Relaxed surfaces of Si6Tl (P-3m1)

Miller indices refer to the conventional cell with roughly a = 3.8 Å, c = 23.8 Å. A slab's termination, or an adsorbate's site, needn't be the most stable one. Unless it was free, the lattice is the bulk crystal's, which may come from another functional.

A (0001) slab (12 Si and 2 Tl atoms), relaxed in r2SCAN+rVV10:
14
Lattice="3.8208 0 0 -1.9104 3.3089 0 0 0 35.6005" pbc="T T F"
Tl 0 2.206 7.194
Si 0 0 9.457
Si 0 2.206 10.335
Si 0 2.206 12.688
Si 1.91 1.103 13.477
Si 1.91 1.103 15.831
Si 0 0 16.624
Si 0 0 18.977
Si 0 2.206 19.77
Si 0 2.206 22.124
Si 1.91 1.103 22.913
Si 1.91 1.103 25.266
Si 0 0 26.143
Tl 1.91 1.103 28.407

A (01-12) slab (48 Si and 8 Tl atoms), relaxed in r2SCAN+rVV10 with the first 19 atoms held:
56
Lattice="3.8208 0 0 0 24.8662 0 0 0 27.0027" pbc="T T F"
Si 0 23.732 11.242
Si 1.91 2.192 11.468
Tl 0 14.061 11.623
Si 0 5.512 11.695
Si 1.91 8.91 11.901
Si 0 16.837 13.146
Tl 1.91 11.686 13.424
Si 1.91 20.235 13.352
Si 0 23.555 13.579
Si 1.91 2.015 13.805
Si 0 5.342 14.031
Si 1.91 17.962 13.979
Si 0 21.285 14.206
Si 1.91 8.665 14.257
Si 1.91 24.612 14.431
Si 0 3.073 14.657
Tl 1.91 14.942 14.813
Si 1.91 6.392 14.885
Si 0 9.791 15.091
Si 0 3.156 7.329
Si 1.91 17.238 7.66
Si 1.91 24.555 7.741
Tl 1.91 14.226 7.782
Si 0 18.577 7.809
Si 0 20.889 7.866
Si 1.91 22.232 8.075
Si 0 0.933 8.222
Si 1.91 4.094 8.315
Si 1.91 6.378 8.602
Si 0 7.691 8.756
Tl 0 10.593 9.898
Si 1.91 16.269 9.887
Si 0 19.52 10.092
Si 1.91 22.69 10.415
Si 0 1.112 10.608
Si 1.91 4.49 10.762
Si 0 17.231 10.843
Si 1.91 20.447 11.047
Si 0 7.76 11.132
Si 1.91 17.721 16.344
Tl 0 12.527 16.358
Si 0 21.162 16.471
Si 1.91 24.49 16.869
Si 0 2.779 17.048
Si 0 18.918 17.113
Si 1.91 4.053 17.319
Si 1.91 6.371 17.258
Si 1.91 22.134 17.418
Si 0 9.633 17.491
Si 0 0.565 17.867
Si 0 7.371 18.155
Si 1.91 10.827 18.183
Tl 0 16.122 18.404
Si 1.91 20.37 19.078
Tl 1.91 13.274 19.413
Si 0 19.078 19.541

A (01-11) slab (48 Si and 8 Tl atoms), relaxed in r2SCAN+rVV10 with the first 20 atoms held:
56
Lattice="3.8208 0 0 -1.9104 24.1967 0 0 0 27.1895" pbc="T T F"
Si 0 7.698 11.481
Si 1.91 15.945 11.456
Si 0 5.363 11.804
Si 0 19.287 12.108
Si 0 16.951 12.431
Si 1.91 8.704 12.456
Si 1.91 22.547 12.771
Tl 0 13.847 12.859
Si 1.91 20.215 13.093
Si 1.91 1.618 13.434
Si 0 23.483 13.756
Si 0 4.887 14.096
Tl 1.91 11.255 14.33
Si 0 2.554 14.418
Si 0 16.398 14.734
Si 1.91 8.151 14.759
Si 1.91 5.815 15.081
Si 1.91 19.739 15.386
Si 0 9.157 15.733
Si 1.91 17.403 15.708
Tl 1.91 9.31 7.299
Si 0 23.547 7.297
Si 0 0.649 7.663
Si 0 2.903 8.124
Si 1.91 6.61 8.081
Si 1.91 4.242 8.495
Si 0 15.329 8.744
Si 1.91 18.946 8.919
Si 0 7.532 9.111
Si 1.91 16.64 9.146
Si 0 22.34 9.39
Si 0 19.956 9.744
Tl 1.91 13.303 9.973
Si 0 1.287 10.127
Tl 0 10.406 10.159
Si 1.91 23.119 10.497
Si 1.91 4.398 10.85
Si 1.91 2.102 11.188
Si 0 23 16.001
Si 0 20.704 16.339
Si 0 1.983 16.693
Tl 1.91 14.695 17.031
Si 1.91 23.815 17.063
Tl 0 11.798 17.217
Si 1.91 5.146 17.446
Si 1.91 2.762 17.8
Si 0 8.462 18.044
Si 1.91 17.57 18.078
Si 0 6.156 18.27
Si 1.91 9.772 18.446
Si 0 20.86 18.694
Si 0 18.492 19.108
Si 1.91 22.199 19.065
Si 0 0.256 19.527
Si 1.91 1.555 19.892
Tl 0 15.792 19.891

A (01-11) slab (72 Si and 12 Tl atoms), relaxed in r2SCAN+rVV10 with the first 20 atoms held:
84
Lattice="3.8208 0 0 -1.9104 24.1967 0 0 0 33.7453" pbc="T T F"
Si 0 16.398 14.734
Si 1.91 8.151 14.759
Si 1.91 5.815 15.081
Si 1.91 19.739 15.386
Si 0 9.157 15.733
Si 1.91 17.403 15.708
Si 0 23 16.049
Tl 1.91 14.299 16.137
Si 0 20.667 16.371
Si 0 2.071 16.712
Si 1.91 23.936 17.034
Si 1.91 5.339 17.374
Tl 0 11.707 17.608
Si 1.91 3.007 17.696
Si 0 8.603 18.037
Si 1.91 16.85 18.012
Si 0 6.268 18.359
Si 0 20.192 18.664
Si 1.91 9.609 19.011
Si 0 17.856 18.986
Tl 1.91 9.246 7.315
Si 0 23.513 7.277
Si 0 0.605 7.669
Si 0 2.851 8.15
Si 1.91 6.554 8.12
Si 1.91 4.185 8.512
Si 0 15.232 8.728
Si 1.91 18.867 8.934
Si 1.91 16.561 9.087
Si 0 7.47 9.15
Si 0 22.309 9.366
Si 0 19.93 9.699
Tl 1.91 13.294 10.134
Si 0 1.249 10.152
Tl 0 10.331 10.17
Si 1.91 23.085 10.48
Si 1.91 4.325 10.864
Si 1.91 2.037 11.241
Si 1.91 16.071 11.433
Si 0 7.594 11.522
Si 0 5.275 11.812
Si 0 19.385 12.047
Si 1.91 8.635 12.416
Si 0 17.051 12.425
Si 1.91 22.578 12.77
Tl 0 13.917 12.96
Si 1.91 20.255 13.083
Si 1.91 1.578 13.506
Si 0 23.463 13.777
Si 0 4.861 14.114
Tl 1.91 11.183 14.051
Si 0 2.539 14.441
Si 1.91 23.468 19.304
Si 1.91 21.146 19.631
Tl 0 14.824 19.694
Si 1.91 2.544 19.968
Si 1.91 0.232 20.239
Si 0 5.752 20.662
Tl 1.91 12.09 20.785
Si 0 3.429 20.975
Si 1.91 8.956 21.32
Si 0 17.372 21.329
Si 1.91 6.621 21.698
Si 1.91 20.731 21.933
Si 1.91 18.413 22.223
Si 0 9.936 22.312
Si 0 23.97 22.505
Si 0 21.682 22.881
Si 0 2.922 23.265
Si 0 0.561 23.593
Tl 0 12.712 23.611
Tl 1.91 15.676 23.575
Si 1.91 6.077 24.046
Si 1.91 3.698 24.379
Si 1.91 18.537 24.595
Si 0 9.446 24.659
Si 0 7.139 24.812
Si 1.91 10.775 25.017
Si 0 21.821 25.233
Si 0 19.453 25.625
Si 1.91 23.156 25.596
Si 0 1.205 26.076
Tl 0 16.761 26.431
Si 1.91 2.494 26.468

A (11-25) slab (72 Si and 12 Tl atoms), relaxed in r2SCAN+rVV10 with the first 32 atoms held:
84
Lattice="6.6179 0 0 3.3089 25.8026 0 0 0 25.0182" pbc="T T F"
Si 4.412 19.022 10.456
Si 3.309 4.202 10.719
Si 6.618 19.759 10.749
Tl 2.206 9.59 10.81
Si 5.515 25.576 11.011
Si 5.515 15.399 11.068
Si 4.412 0.503 11.302
Si 7.721 16.128 11.359
Tl 1.103 6.311 11.56
Si 6.618 21.945 11.621
Si 6.618 11.699 11.651
Si 8.824 22.682 11.914
Si 2.206 12.501 11.97
Si 4.412 2.693 12.175
Si 7.721 18.315 12.231
Si 6.618 3.495 12.494
Si 3.309 19.051 12.524
Tl 5.515 8.883 12.585
Si 2.206 14.692 12.843
Si 8.824 24.869 12.786
Si 4.412 15.421 13.134
Si 4.412 25.598 13.076
Tl 4.412 5.604 13.335
Si 3.309 10.992 13.425
Si 3.309 21.238 13.395
Si 5.515 11.794 13.745
Si 5.515 21.974 13.689
Si 1.103 1.986 13.949
Si 4.412 17.608 14.005
Si 3.309 2.788 14.269
Si 6.618 18.344 14.299
Tl 2.206 8.176 14.36
Si 2.244 0.214 7.398
Tl 1.537 11.37 7.501
Si 5.677 16.186 7.503
Si 5.77 21.551 8.038
Tl 2.176 5.734 8.101
Si 6.459 13.929 8.124
Si 6.543 23.814 8.058
Si 8.908 24.022 8.107
Si 3.955 1.522 8.213
Si 7.304 17.621 8.247
Si 4.233 3.815 8.551
Si 7.637 19.972 8.564
Si 3.504 20.604 8.918
Si 1.912 14.15 9.02
Si 6.323 4.826 9.112
Si 5.592 0.276 9.234
Tl 5.566 10.096 9.289
Si 2.356 16.377 9.286
Si 1.173 1.087 9.385
Si 4.604 16.884 9.515
Si 3.268 12.45 9.848
Si 3.206 22.722 9.829
Tl 4.532 6.936 10.025
Si 5.484 13.237 10.178
Si 5.458 23.34 10.153
Si 1.081 3.3 10.36
Si 5.544 14.018 14.604
Si 5.518 24.201 14.612
Si 7.789 14.653 14.932
Si 7.796 24.763 14.907
Si 6.475 20.513 15.239
Tl 1.075 4.739 15.311
Si 8.68 21.224 15.435
Si 6.591 10.699 15.535
Si 2.399 11.23 15.599
Si 4.362 1.184 15.711
Si 7.536 16.8 15.839
Tl 5.599 7.886 15.946
Si 6.816 1.622 16.104
Si 3.384 17.558 16.192
Si 3.654 19.894 16.483
Si 2.182 13.344 16.604
Si 4.278 23.272 16.619
Si 8.575 23.257 16.568
Si 4.511 13.91 16.73
Si 4.341 10.31 16.771
Si 5.261 16.146 16.815
Si 4.77 25.507 16.795
Tl 4.547 3.982 16.934
Si 5.39 21.181 17.287
Si 5.802 12.013 17.436
Si 2.728 1.478 17.5

A (10-11) slab (48 Si and 8 Tl atoms), relaxed in r2SCAN+rVV10 with the first 22 atoms held:
56
Lattice="3.8208 0 0 1.9104 24.1967 0 0 0 27.4214" pbc="T T F"
Si 1.91 4.307 11.678
Tl 3.821 12.64 11.715
Si 1.91 22.126 11.911
Si 1.91 6.642 12
Si 3.821 15.744 12.143
Si 3.821 0.261 12.233
Tl 1.91 9.746 12.429
Si 3.821 18.08 12.466
Si 3.821 7.347 13.211
Si 1.91 0.895 13.434
Si 1.91 18.707 13.666
Si 1.91 3.228 13.756
Si 1.91 21.039 13.988
Si 3.821 14.587 14.21
Si 3.821 3.854 14.956
Tl 1.91 12.188 14.993
Si 3.821 21.673 15.189
Si 3.821 6.19 15.278
Si 1.91 15.292 15.421
Si 3.821 24.005 15.511
Tl 3.821 9.294 15.707
Si 1.91 17.627 15.744
Si 1.91 2.542 7.152
Si 3.821 3.67 7.91
Si 1.91 21.288 7.98
Si 3.821 15.39 8.434
Si 3.821 22.529 8.551
Si 1.91 16.723 8.75
Si 1.91 0.786 8.824
Tl 1.91 12.991 8.812
Si 3.821 5.705 8.985
Si 1.91 19.084 9.101
Tl 3.821 9.406 9.382
Si 1.91 6.972 9.6
Si 3.821 1.28 10.127
Si 3.821 19.266 10.438
Si 3.821 3.669 10.475
Si 3.821 21.568 10.735
Si 1.91 15.284 10.768
Si 3.821 0.366 16.687
Si 1.91 6.65 16.653
Si 3.821 18.265 16.947
Si 3.821 2.668 16.983
Si 3.821 20.654 17.294
Si 1.91 14.962 17.821
Tl 3.821 12.528 18.039
Si 1.91 2.85 18.321
Si 3.821 16.229 18.437
Tl 1.91 8.944 18.61
Si 1.91 21.148 18.597
Si 1.91 5.212 18.672
Si 1.91 23.602 18.87
Si 3.821 6.544 18.988
Si 1.91 0.646 19.442
Si 3.821 18.264 19.511
Si 1.91 19.392 20.27

A (10-10) slab (48 Si and 8 Tl atoms), relaxed in r2SCAN+rVV10 with the first 24 atoms held:
56
Lattice="3.8208 0 0 0 23.9694 0 0 0 27.6358" pbc="T T F"
Si 0 1.969 11.612
Si 0 4.324 11.612
Tl 0 13.369 11.612
Si 0 16.503 11.612
Si 0 18.86 11.612
Si 1.91 5.109 12.715
Si 1.91 7.467 12.715
Tl 1.91 10.6 12.715
Si 1.91 19.645 12.715
Si 1.91 22 12.715
Si 0 1.177 13.818
Si 0 8.33 13.818
Si 0 15.639 13.818
Si 0 22.793 13.818
Si 1.91 1.969 14.921
Si 1.91 4.324 14.921
Tl 1.91 13.369 14.921
Si 1.91 16.503 14.921
Si 1.91 18.86 14.921
Si 0 5.109 16.024
Si 0 7.467 16.024
Tl 0 10.6 16.024
Si 0 19.645 16.024
Si 0 22 16.024
Si 0 23.801 7.441
Si 0 15.326 7.889
Si 1.91 1.086 7.969
Si 1.91 16.641 8.26
Si 1.91 18.952 8.402
Si 1.91 3.273 8.721
Tl 1.91 13.028 8.744
Tl 0 9.816 8.853
Si 0 4.569 9.266
Si 0 7 9.251
Si 0 22.276 9.331
Si 0 19.848 9.36
Si 1.91 7.799 10.387
Si 1.91 1.311 10.46
Si 1.91 15.679 10.465
Si 1.91 22.885 10.542
Si 1.91 1.084 17.093
Si 1.91 8.29 17.171
Si 1.91 16.17 17.249
Si 1.91 22.659 17.176
Si 0 1.694 18.305
Si 0 4.121 18.276
Si 0 16.969 18.385
Si 0 19.4 18.369
Tl 0 14.153 18.783
Tl 1.91 10.941 18.892
Si 1.91 20.696 18.915
Si 1.91 5.018 19.234
Si 1.91 7.328 19.376
Si 0 8.643 19.747
Si 1.91 22.883 19.667
Si 0 0.168 20.195

A (02-23) slab (84 Si and 14 Tl atoms), relaxed in r2SCAN+rVV10 with the first 34 atoms held:
98
Lattice="3.8208 0 0 -1.9104 48.9558 0 0 0 25.7193" pbc="T T F"
Si 0 19.363 10.925
Si 1.91 2.152 11.11
Si 0 7.759 11.076
Si 0 17.054 11.404
Si 1.91 22.661 11.369
Si 0 5.45 11.554
Si 1.91 20.356 11.846
Si 0 25.966 11.811
Si 1.91 8.828 11.981
Tl 0 13.986 12.039
Tl 0 35.641 12.06
Si 1.91 40.799 12.119
Si 0 23.661 12.288
Si 1.91 29.271 12.253
Si 0 44.177 12.546
Si 1.91 26.966 12.73
Si 0 32.572 12.696
Si 0 41.868 13.024
Si 1.91 47.475 12.989
Si 0 30.263 13.174
Si 1.91 1.823 13.431
Si 1.91 45.169 13.466
Si 1.91 33.641 13.601
Tl 1.91 11.498 13.68
Si 0 16.656 13.739
Tl 0 38.799 13.659
Si 0 5.129 13.873
Si 0 48.474 13.908
Si 1.91 20.034 14.166
Si 1.91 8.43 14.316
Si 0 2.823 14.35
Si 1.91 17.725 14.644
Si 0 23.332 14.609
Si 1.91 6.121 14.794
Tl 1.91 9.097 6.788
Si 1.91 18.862 7.406
Si 0 48.094 7.443
Si 0 0.46 7.722
Si 1.91 6.446 7.767
Si 0 2.742 8.03
Si 0 15.269 7.986
Si 1.91 16.638 8.093
Si 1.91 4.105 8.316
Si 1.91 25.417 8.279
Si 0 19.606 8.553
Si 0 7.432 8.725
Si 0 21.919 8.668
Tl 1.91 34.824 8.801
Si 1.91 23.175 9.005
Tl 1.91 13.266 9.156
Si 0 39.989 9.153
Si 1.91 32.036 9.309
Si 0 26.183 9.433
Si 0 28.498 9.5
Si 1.91 43.548 9.514
Tl 0 10.379 9.603
Si 0 47.026 9.61
Si 1.91 41.249 9.744
Si 1.91 29.744 9.88
Si 0 1.242 10.132
Si 0 44.677 10.15
Si 1.91 16.024 10.445
Si 0 32.911 10.397
Tl 1.91 38.105 10.583
Si 1.91 4.43 10.655
Si 1.91 47.867 10.674
Si 1.91 26.573 15.045
Si 0 21.054 15.064
Tl 1.91 36.336 15.136
Si 0 9.46 15.275
Si 0 41.529 15.323
Si 1.91 24.243 15.587
Si 0 29.764 15.57
Si 1.91 44.696 15.839
Si 1.91 33.191 15.976
Tl 1.91 15.105 16.117
Si 0 27.414 16.109
Si 1.91 30.892 16.205
Si 0 45.942 16.219
Si 0 48.257 16.286
Si 1.91 42.404 16.41
Tl 0 12.218 16.563
Si 0 34.451 16.566
Si 0 2.309 16.714
Tl 1.91 39.616 16.918
Si 1.91 18.052 16.995
Si 1.91 3.565 17.051
Si 1.91 5.879 17.166
Si 0 0.068 17.44
Si 0 21.38 17.403
Si 0 8.846 17.627
Si 1.91 10.216 17.733
Si 1.91 22.742 17.689
Si 0 19.038 17.952
Si 1.91 25.025 17.998
Si 0 6.622 18.313
Si 0 26.346 18.276
Tl 0 16.388 18.932

A (02-23) slab (84 Si and 14 Tl atoms), relaxed in r2SCAN+rVV10 with the first 34 atoms held:
98
Lattice="3.8208 0 0 -1.9104 48.9558 0 0 0 25.7621" pbc="T T F"
Si 0 44.177 10.947
Si 1.91 26.966 11.132
Si 0 32.572 11.097
Si 0 41.868 11.425
Si 1.91 47.475 11.39
Si 0 30.263 11.575
Si 1.91 1.823 11.832
Si 1.91 45.169 11.868
Si 1.91 33.641 12.002
Tl 1.91 11.498 12.082
Si 0 16.656 12.14
Tl 0 38.799 12.06
Si 0 5.129 12.274
Si 0 48.474 12.31
Si 1.91 20.034 12.567
Si 1.91 8.43 12.717
Si 0 2.823 12.752
Si 1.91 17.725 13.045
Si 0 23.332 13.01
Si 1.91 6.121 13.195
Si 0 21.026 13.488
Si 1.91 26.637 13.452
Si 0 9.499 13.622
Tl 1.91 14.657 13.68
Tl 1.91 36.312 13.702
Si 0 41.47 13.76
Si 1.91 24.332 13.93
Si 0 29.942 13.894
Si 1.91 44.848 14.187
Si 1.91 33.243 14.337
Si 0 27.637 14.372
Si 0 48.145 14.631
Si 1.91 42.539 14.665
Si 1.91 30.934 14.815
Si 1.91 23.81 7.45
Si 1.91 43.758 7.424
Tl 1.91 13.462 7.578
Si 0 25.116 7.721
Si 0 27.39 8.048
Si 0 40.181 8.022
Si 1.91 41.544 8.121
Si 1.91 28.743 8.239
Si 0 1.31 8.281
Si 1.91 31.044 8.534
Si 0 44.477 8.593
Si 0 32.362 8.697
Si 0 46.783 8.733
Tl 0 10.707 8.831
Si 1.91 15.854 8.964
Si 1.91 48.04 9.033
Tl 1.91 38.161 9.124
Si 0 7.911 9.338
Si 1.91 2.043 9.462
Si 0 19.31 9.504
Si 1.91 4.358 9.554
Si 1.91 22.795 9.639
Si 0 16.995 9.743
Si 0 5.608 9.894
Tl 0 35.386 10.028
Si 1.91 20.44 10.18
Si 0 26.024 10.16
Si 1.91 8.757 10.416
Si 1.91 40.833 10.466
Si 1.91 29.28 10.632
Tl 0 14.001 10.699
Si 0 23.674 10.687
Si 0 2.481 15.075
Tl 0 12.154 15.063
Si 0 45.831 15.13
Si 1.91 17.398 15.346
Si 0 34.278 15.296
Si 0 0.131 15.602
Si 1.91 5.715 15.583
Tl 1.91 39.725 15.735
Si 0 20.547 15.868
Si 0 9.16 16.019
Si 1.91 3.36 16.123
Si 1.91 21.797 16.208
Si 0 6.845 16.259
Si 1.91 24.113 16.3
Si 0 18.244 16.424
Tl 0 36.95 16.638
Si 0 27.071 16.73
Si 1.91 10.301 16.798
Tl 0 15.448 16.931
Si 1.91 28.328 17.029
Si 1.91 42.749 17.065
Si 1.91 30.634 17.17
Si 0 44.067 17.228
Si 0 24.846 17.481
Si 0 46.368 17.523
Si 0 33.567 17.641
Si 1.91 34.93 17.74
Si 1.91 47.721 17.714
Si 0 1.04 18.041
Tl 1.91 12.693 18.184
Si 1.91 2.346 18.312
Si 0 31.353 18.338
